Relaxed structures: Fm-3m NaF(100) on C2/c Y2SiO5(10-1)

8 cells of NaF(100) on 1 of Y2SiO5(10-1), with [011] along [010]; the film is strained by +4.3% and −2.9% in the plane and −0.1% along its normal. The learned potential PET-MAD placed the film on the substrate, for up to three pairs of terminations. DFT then relaxed up to 6 Å on each side of the interface, with the rest of the substrate held and the rest of the film rigid, and the same atoms of each slab alone.

The interface (64 F, 64 Na, 80 O, 16 Si and 32 Y atoms), relaxed in r2SCAN+rVV10:
256
Lattice="6.704 0 0 0 12.4875 0 0 0 51.2" pbc="T T F"
O 3.948 6.205 6.733
O 6.107 12.444 6.735
O 1.373 5.324 7.172
O 1.976 11.562 7.169
Y 5.903 5.537 7.319
Y 4.15 11.778 7.316
Si 2.784 5.902 7.801
Si 0.568 12.144 7.802
O 6 3.556 7.925
O 4.055 9.799 7.927
Y 1.461 3.179 8.433
Y 1.892 9.421 8.433
O 0.897 0.965 8.74
O 3.217 4.616 8.741
O 2.464 7.208 8.743
O 0.14 10.86 8.748
O 5.678 5.846 9.458
O 4.377 12.091 9.454
O 3.307 2.072 9.574
O 0.044 8.314 9.575
Y 4.96 3.655 9.853
Y 5.098 9.901 9.853
Si 3.933 0.823 10.405
O 0.611 3.321 10.364
Si 6.122 7.066 10.409
O 2.741 9.565 10.364
Y 0.798 1.146 11.031
Y 2.554 7.391 11.032
O 5.234 1.468 11.165
O 4.821 7.712 11.167
O 2.868 0.327 11.524
O 0.482 6.572 11.531
O 2.921 5.271 11.767
O 0.429 11.515 11.766
O 5.29 4.165 12.169
Y 0.849 4.43 12.242
O 4.766 10.408 12.169
Y 2.503 10.674 12.242
Si 3.963 4.789 12.913
Si 6.093 11.032 12.913
O 0.649 2.274 12.984
O 2.703 8.518 12.984
Y 5.062 1.943 13.464
Y 4.994 8.187 13.464
O 3.344 3.474 13.656
O 0.009 9.718 13.656
O 4.334 6.005 13.906
O 5.722 12.249 13.906
O 0.982 4.715 14.493
O 2.37 10.959 14.493
O 3.361 1.002 14.744
O 6.695 7.246 14.744
Y 1.642 2.533 14.935
Y 1.71 8.777 14.935
O 6.055 2.202 15.415
O 4.001 8.446 15.415
Si 0.611 5.932 15.487
Si 2.741 12.175 15.487
Y 5.855 0.046 16.158
O 1.414 0.312 16.231
Y 4.201 6.29 16.158
O 1.938 6.556 16.231
O 6.266 5.444 16.633
O 3.79 11.688 16.633
O 3.79 4.157 16.833
O 6.266 10.4 16.833
O 1.414 3.046 17.235
O 1.938 9.289 17.235
Y 5.855 3.311 17.308
Y 4.201 9.555 17.308
Si 2.741 3.669 17.979
Si 0.611 9.913 17.979
O 6.055 1.155 18.05
O 4.001 7.399 18.05
Y 1.642 0.824 18.531
Y 1.71 7.068 18.531
O 3.361 2.355 18.722
O 6.695 8.599 18.722
O 2.37 4.886 18.973
O 0.982 11.13 18.973
O 5.722 3.596 19.56
O 4.334 9.84 19.56
O 0.009 6.127 19.81
O 3.344 12.37 19.81
Y 5.062 1.414 20.002
Y 4.994 7.658 20.002
O 0.649 1.083 20.482
O 2.703 7.327 20.482
Si 6.093 4.812 20.553
Si 3.963 11.056 20.553
Y 2.543 5.164 21.222
Y 0.809 11.407 21.222
O 4.789 5.446 21.332
O 5.267 11.689 21.332
O 0.499 4.296 21.627
O 2.853 10.539 21.626
O 2.944 2.865 21.772
O 0.408 9.107 21.769
O 5.321 1.889 22.325
Y 0.865 2.215 22.346
O 4.735 8.134 22.325
Y 2.486 8.459 22.346
Si 3.999 2.583 22.964
Si 6.058 8.827 22.963
O 0.783 0.104 23.116
O 2.571 6.348 23.116
O 4.215 3.95 23.765
Y 4.829 6.072 23.755
O 5.845 10.194 23.764
Y 5.229 12.316 23.755
O 3.51 1.533 24.12
O 6.548 7.776 24.118
O 6.661 5.094 24.559
O 3.396 11.337 24.557
O 0.899 2.533 24.651
O 2.453 8.777 24.651
Y 1.694 0.284 25.102
Y 1.66 6.527 25.102
Si 0.226 3.778 25.489
Si 3.129 10.022 25.489
O 3.711 5.802 25.648
O 6.348 12.046 25.648
Y 3.486 3.55 25.842
Y 6.574 9.794 25.841
O 5.62 3.324 26.325
O 4.439 9.567 26.323
O 1.456 4.377 26.413
O 1.9 10.622 26.413
F 2.661 1.481 26.904
F 0.693 7.725 26.904
Na 4.922 5.866 27.664
Na 5.14 12.111 27.666
F 3.465 4.042 28.238
F 6.595 10.286 28.238
Na 1.413 2.896 28.318
Na 1.808 5.781 28.336
Na 1.943 9.14 28.318
Na 1.549 12.025 28.335
Na 5.343 2.913 28.52
Na 4.718 9.155 28.519
F 6.675 1.139 28.551
F 3.385 7.382 28.55
F 6.614 4.712 28.731
F 3.447 10.956 28.73
F 1.708 2.77 30.651
F 5.014 2.756 30.746
Na 3.402 4.357 30.685
F 1.705 5.909 30.74
F 1.647 9.014 30.651
F 5.045 8.999 30.746
Na 6.656 10.601 30.684
F 1.651 12.152 30.74
Na 3.365 1.173 30.827
Na 6.691 1.188 30.773
Na 6.691 4.395 30.846
Na 3.367 7.432 30.772
Na 6.694 7.416 30.827
Na 3.367 10.639 30.845
F 5.019 5.926 30.886
F 5.04 12.17 30.886
Na 1.684 2.782 33.034
F 3.35 4.328 33.04
Na 1.67 9.026 33.034
F 0.006 10.572 33.04
F 0.013 1.237 33.065
F 3.341 1.216 33.069
Na 5.026 2.778 33.052
F 0.012 4.337 33.078
Na 1.696 5.897 33.055
Na 5.015 5.901 33.092
F 0.014 7.46 33.07
F 3.342 7.48 33.065
Na 5.032 9.022 33.052
F 3.343 10.581 33.078
Na 1.658 12.141 33.055
Na 5.043 12.145 33.091
Na 0.002 1.219 35.345
Na 3.354 1.219 35.345
F 1.678 2.78 35.345
F 5.03 2.78 35.345
Na 0.002 4.341 35.345
Na 3.354 4.341 35.345
F 1.678 5.902 35.345
F 5.03 5.902 35.345
Na 0.002 7.463 35.345
Na 3.354 7.463 35.345
F 1.678 9.024 35.345
F 5.03 9.024 35.345
Na 0.002 10.585 35.345
Na 3.354 10.585 35.345
F 1.678 12.146 35.345
F 5.03 12.146 35.345
F 0.002 1.219 37.616
F 3.354 1.219 37.616
Na 1.678 2.78 37.616
Na 5.03 2.78 37.616
F 0.002 4.341 37.616
F 3.354 4.341 37.616
Na 1.678 5.902 37.616
Na 5.03 5.902 37.616
F 0.002 7.463 37.616
F 3.354 7.463 37.616
Na 1.678 9.024 37.616
Na 5.03 9.024 37.616
F 0.002 10.585 37.616
F 3.354 10.585 37.616
Na 1.678 12.146 37.616
Na 5.03 12.146 37.616
Na 0.002 1.219 39.888
Na 3.354 1.219 39.888
F 1.678 2.78 39.888
F 5.03 2.78 39.888
Na 0.002 4.341 39.888
Na 3.354 4.341 39.888
F 1.678 5.902 39.888
F 5.03 5.902 39.888
Na 0.002 7.463 39.888
Na 3.354 7.463 39.888
F 1.678 9.024 39.888
F 5.03 9.024 39.888
Na 0.002 10.585 39.888
Na 3.354 10.585 39.888
F 1.678 12.146 39.888
F 5.03 12.146 39.888
F 0.008 1.223 42.17
F 3.36 1.223 42.17
Na 1.683 2.784 42.175
Na 5.035 2.784 42.175
F 0.008 4.345 42.17
F 3.36 4.345 42.17
Na 1.683 5.905 42.175
Na 5.035 5.905 42.175
F 0.008 7.467 42.17
F 3.36 7.467 42.17
Na 1.683 9.027 42.175
Na 5.035 9.027 42.175
F 0.008 10.589 42.17
F 3.36 10.589 42.17
Na 1.683 12.149 42.175
Na 5.035 12.149 42.175
Na 0.002 1.217 44.443
Na 3.354 1.217 44.443
Na 0.002 4.339 44.443
Na 3.354 4.339 44.443
Na 0.002 7.46 44.443
Na 3.354 7.46 44.443
Na 0.002 10.582 44.443
Na 3.354 10.582 44.443
F 1.68 2.779 44.477
F 5.032 2.779 44.477
F 1.68 5.9 44.477
F 5.032 5.9 44.477
F 1.68 9.022 44.477
F 5.032 9.022 44.477
F 1.68 12.144 44.477
F 5.032 12.144 44.477

The strained slab of Fm-3m NaF(100) alone (64 F and 64 Na atoms), relaxed in r2SCAN+rVV10:
128
Lattice="6.704 0 0 0 12.4875 0 0 0 30.24" pbc="T T F"
F 0.002 1.218 7.133
F 3.353 1.218 7.133
Na 1.677 2.779 7.149
F 0.001 4.34 7.132
F 3.353 4.339 7.133
Na 1.676 5.9 7.149
Na 5.03 5.9 7.15
F 0.003 7.461 7.132
F 3.354 7.461 7.132
Na 1.678 9.022 7.147
Na 5.03 9.022 7.149
F 0.002 10.583 7.132
F 3.354 10.583 7.132
Na 5.029 12.143 7.149
Na 5.029 2.779 7.151
Na 1.677 12.145 7.15
Na 0 1.218 9.423
Na 3.352 1.218 9.423
F 1.677 2.78 9.426
F 5.029 2.78 9.427
Na 0 4.34 9.423
Na 3.352 4.34 9.423
F 1.677 5.901 9.426
F 5.029 5.901 9.426
Na 0.004 7.462 9.421
Na 3.353 7.462 9.423
F 1.679 9.023 9.425
F 5.03 9.023 9.425
Na 0.001 10.584 9.422
Na 3.353 10.583 9.422
F 1.677 12.145 9.426
F 5.029 12.145 9.426
F 0.002 1.221 11.709
F 3.354 1.221 11.709
Na 1.677 2.781 11.709
Na 5.029 2.781 11.71
F 0.002 4.342 11.709
F 3.353 4.343 11.709
Na 1.677 5.902 11.71
Na 5.029 5.904 11.709
F 0.003 7.464 11.709
F 3.354 7.464 11.709
Na 1.678 9.026 11.709
Na 5.03 9.024 11.709
F 0.002 10.586 11.709
F 3.354 10.586 11.709
Na 1.677 12.146 11.71
Na 5.029 12.147 11.71
Na 0.002 1.221 13.992
Na 3.354 1.221 13.992
F 1.678 2.782 13.992
F 5.03 2.782 13.992
Na 0.002 4.343 13.992
Na 3.354 4.343 13.992
F 1.678 5.904 13.992
F 5.03 5.904 13.992
Na 0.002 7.465 13.992
Na 3.354 7.465 13.992
F 1.678 9.026 13.992
F 5.03 9.026 13.992
Na 0.002 10.587 13.992
Na 3.354 10.587 13.992
F 1.678 12.148 13.992
F 5.03 12.148 13.992
F 0.002 1.221 16.263
F 3.354 1.221 16.263
Na 1.678 2.782 16.263
Na 5.03 2.782 16.263
F 0.002 4.343 16.263
F 3.354 4.343 16.263
Na 1.678 5.904 16.263
Na 5.03 5.904 16.263
F 0.002 7.465 16.263
F 3.354 7.465 16.263
Na 1.678 9.026 16.263
Na 5.03 9.026 16.263
F 0.002 10.587 16.263
F 3.354 10.587 16.263
Na 1.678 12.148 16.263
Na 5.03 12.148 16.263
Na 0.002 1.221 18.535
Na 3.354 1.221 18.535
F 1.678 2.782 18.535
F 5.03 2.782 18.535
Na 0.002 4.343 18.535
Na 3.354 4.343 18.535
F 1.678 5.904 18.535
F 5.03 5.904 18.535
Na 0.002 7.465 18.535
Na 3.354 7.465 18.535
F 1.678 9.026 18.535
F 5.03 9.026 18.535
Na 0.002 10.587 18.535
Na 3.354 10.587 18.535
F 1.678 12.148 18.535
F 5.03 12.148 18.535
F 0.009 1.226 20.817
F 3.361 1.226 20.817
Na 1.683 2.786 20.822
Na 5.035 2.786 20.822
F 0.009 4.347 20.817
F 3.361 4.347 20.817
Na 1.683 5.908 20.822
Na 5.035 5.908 20.822
F 0.009 7.469 20.817
F 3.361 7.469 20.817
Na 1.683 9.03 20.822
Na 5.035 9.03 20.822
F 0.009 10.591 20.817
F 3.361 10.591 20.817
Na 1.683 12.151 20.822
Na 5.035 12.151 20.822
Na 0.003 1.219 23.09
Na 3.355 1.219 23.09
F 1.681 2.781 23.124
F 5.032 2.781 23.124
Na 0.003 4.341 23.09
Na 3.355 4.341 23.09
F 1.681 5.903 23.124
F 5.032 5.903 23.124
Na 0.003 7.463 23.09
Na 3.355 7.463 23.09
F 1.681 9.024 23.124
F 5.032 9.024 23.124
Na 0.003 10.585 23.09
Na 3.355 10.585 23.09
F 1.681 12.146 23.124
F 5.032 12.146 23.124

The interface (64 F, 64 Na, 80 O, 16 Si and 32 Y atoms), relaxed in r2SCAN+rVV10:
256
Lattice="6.704 0 0 0 12.4875 0 0 0 51.2" pbc="T T F"
O 0.395 9.418 6.833
O 2.984 3.178 6.859
O 1.784 0.654 6.996
O 1.585 6.897 6.999
Y 1.71 4.808 7.559
Y 1.655 11.051 7.553
Si 2.59 1.858 7.709
Si 0.768 8.102 7.697
O 6.327 4.35 7.788
O 3.739 10.589 7.789
O 3.911 1.316 8.546
Y 5.967 2.315 8.503
O 6.143 7.563 8.524
Y 4.083 8.552 8.505
O 1.522 2.506 8.823
O 1.824 8.751 8.824
O 6.327 0.091 9.191
O 3.731 6.327 9.191
Y 5.83 5.545 9.594
Y 4.233 11.784 9.599
O 1.383 5.298 9.771
O 1.971 11.54 9.767
O 5.968 3.351 10.385
Si 2.751 5.924 10.431
O 4.085 9.591 10.386
Si 0.605 12.168 10.427
Y 1.646 3.095 10.961
Y 1.706 9.342 10.961
O 3.372 4.613 11.166
O 6.68 10.858 11.158
O 0.918 0.916 11.398
O 2.44 7.162 11.397
O 5.743 5.852 11.915
O 4.314 12.095 11.917
O 3.344 2.121 12.202
O 0.009 8.365 12.202
Y 5.062 3.652 12.393
Y 4.994 9.896 12.393
Si 3.963 0.807 12.945
O 0.649 3.321 12.874
Si 6.093 7.051 12.945
O 2.703 9.565 12.874
Y 0.849 1.166 13.616
Y 2.503 7.409 13.616
O 5.29 1.431 13.689
O 4.766 7.675 13.689
O 2.914 0.32 14.091
O 0.438 6.564 14.091
O 2.914 5.276 14.291
O 0.438 11.52 14.291
O 5.29 4.165 14.694
O 4.766 10.408 14.694
Y 0.849 4.43 14.766
Y 2.503 10.674 14.766
Si 3.963 4.789 15.438
Si 6.093 11.032 15.438
O 0.649 2.274 15.509
O 2.703 8.518 15.509
Y 5.062 1.943 15.989
Y 4.994 8.187 15.989
O 3.344 3.474 16.18
O 0.009 9.718 16.18
O 4.334 6.005 16.431
O 5.722 12.249 16.431
O 0.982 4.715 17.018
O 2.37 10.959 17.018
O 3.361 1.002 17.268
O 6.695 7.246 17.268
Y 1.642 2.533 17.459
Y 1.71 8.777 17.459
O 6.055 2.202 17.94
O 4.001 8.446 17.94
Si 0.611 5.932 18.011
Si 2.741 12.175 18.011
Y 5.855 0.046 18.683
Y 4.201 6.29 18.683
O 1.414 0.312 18.755
O 1.938 6.556 18.755
O 6.266 5.444 19.157
O 3.79 11.688 19.157
O 3.79 4.157 19.357
O 6.266 10.4 19.357
O 1.414 3.046 19.76
Y 5.855 3.311 19.832
O 1.938 9.289 19.76
Y 4.201 9.555 19.832
Si 2.741 3.669 20.504
Si 0.611 9.913 20.504
O 6.055 1.155 20.575
O 4.001 7.399 20.575
Y 1.642 0.824 21.055
Y 1.71 7.068 21.055
O 3.384 2.348 21.22
O 6.672 8.591 21.22
O 2.382 4.876 21.516
O 0.968 11.119 21.519
O 5.824 3.558 22.071
O 4.23 9.801 22.071
O 0.069 6.107 22.379
O 3.286 12.352 22.367
Y 5.086 1.386 22.487
Y 4.97 7.63 22.487
O 0.74 1.122 23.061
Si 6.093 4.79 23.058
O 2.611 7.369 23.058
Si 3.958 11.036 23.052
O 4.695 5.44 23.627
O 5.355 11.684 23.627
Y 2.405 5.245 23.797
Y 0.935 11.485 23.8
O 2.875 3.131 24.439
O 0.311 4.396 24.361
O 0.47 9.369 24.444
O 3.032 10.645 24.354
O 5.312 1.936 24.659
O 4.737 8.179 24.657
Y 0.895 2.147 25.044
Y 2.455 8.395 25.039
Si 4.048 2.612 25.455
Si 5.998 8.854 25.46
O 0.381 0.096 25.714
O 2.957 6.342 25.712
Y 5.055 5.938 25.811
Y 4.986 12.183 25.81
O 3.405 1.302 26.187
O 6.628 7.544 26.202
O 4.619 3.838 26.323
O 5.425 10.084 26.321
F 1.191 2.696 27.321
F 2.149 8.949 27.303
Na 3.169 4.118 28.076
Na 0.153 10.358 28.082
F 4.981 5.784 28.161
F 5.04 12.03 28.158
Na 0.117 0.936 28.263
Na 6.43 4.041 28.255
Na 3.199 7.18 28.253
Na 3.593 10.291 28.26
Na 3.297 1.008 28.382
Na 0.01 7.245 28.395
F 1.527 5.607 28.516
F 1.79 11.851 28.519
F 5.03 2.375 28.621
F 4.99 8.622 28.622
F 3.293 4.088 30.601
Na 4.974 5.688 30.576
F 0.022 10.332 30.601
Na 5.041 11.934 30.575
F 0.048 0.984 30.654
F 3.285 1.008 30.689
Na 4.995 2.535 30.728
F 6.651 4.096 30.661
Na 1.628 5.639 30.686
F 3.265 7.228 30.653
F 0.028 7.25 30.692
Na 5.02 8.779 30.729
F 3.366 10.34 30.663
Na 1.685 11.885 30.687
Na 1.63 2.573 30.768
Na 1.684 8.816 30.773
Na 3.334 4.116 32.943
F 4.997 5.675 32.924
Na 6.681 10.36 32.944
F 5.019 11.919 32.924
Na 3.331 0.979 32.961
Na 6.688 0.98 32.953
F 5.004 2.546 32.977
F 1.651 2.558 32.983
Na 6.664 4.12 32.958
F 1.653 5.661 32.968
Na 3.327 7.223 32.954
Na 6.684 7.222 32.962
F 1.661 8.802 32.985
F 5.012 8.79 32.978
Na 3.351 10.364 32.959
F 1.659 11.904 32.968
F 3.332 0.989 35.243
F 6.684 0.989 35.243
Na 1.656 2.55 35.243
Na 5.008 2.55 35.243
F 3.332 4.111 35.243
F 6.684 4.111 35.243
Na 1.656 5.672 35.243
Na 5.008 5.672 35.243
F 3.332 7.233 35.243
F 6.684 7.233 35.243
Na 1.656 8.794 35.243
Na 5.008 8.794 35.243
F 3.332 10.355 35.243
F 6.684 10.355 35.243
Na 1.656 11.916 35.243
Na 5.008 11.916 35.243
Na 3.332 0.989 37.514
Na 6.684 0.989 37.514
F 1.656 2.55 37.514
F 5.008 2.55 37.514
Na 3.332 4.111 37.514
Na 6.684 4.111 37.514
F 1.656 5.672 37.514
F 5.008 5.672 37.514
Na 3.332 7.233 37.514
Na 6.684 7.233 37.514
F 1.656 8.794 37.514
F 5.008 8.794 37.514
Na 3.332 10.355 37.514
Na 6.684 10.355 37.514
F 1.656 11.916 37.514
F 5.008 11.916 37.514
F 3.332 0.989 39.786
F 6.684 0.989 39.786
Na 1.656 2.55 39.786
Na 5.008 2.55 39.786
F 3.332 4.111 39.786
F 6.684 4.111 39.786
Na 1.656 5.672 39.786
Na 5.008 5.672 39.786
F 3.332 7.233 39.786
F 6.684 7.233 39.786
Na 1.656 8.794 39.786
Na 5.008 8.794 39.786
F 3.332 10.355 39.786
F 6.684 10.355 39.786
Na 1.656 11.916 39.786
Na 5.008 11.916 39.786
Na 3.337 0.993 42.073
Na 6.689 0.993 42.073
F 1.662 2.554 42.068
F 5.014 2.554 42.068
Na 3.337 4.115 42.073
Na 6.689 4.115 42.073
F 1.662 5.676 42.068
F 5.014 5.676 42.068
Na 3.337 7.237 42.073
Na 6.689 7.237 42.073
F 1.662 8.798 42.068
F 5.014 8.798 42.068
Na 3.337 10.358 42.073
Na 6.689 10.358 42.073
F 1.662 11.92 42.068
F 5.014 11.92 42.068
Na 1.657 2.548 44.341
Na 5.008 2.548 44.341
Na 1.657 5.67 44.341
Na 5.008 5.67 44.341
Na 1.657 8.792 44.341
Na 5.008 8.792 44.341
Na 1.657 11.914 44.341
Na 5.008 11.914 44.341
F 3.334 0.988 44.375
F 6.686 0.988 44.375
F 3.334 4.11 44.375
F 6.686 4.11 44.375
F 3.334 7.231 44.375
F 6.686 7.231 44.375
F 3.334 10.353 44.375
F 6.686 10.353 44.375
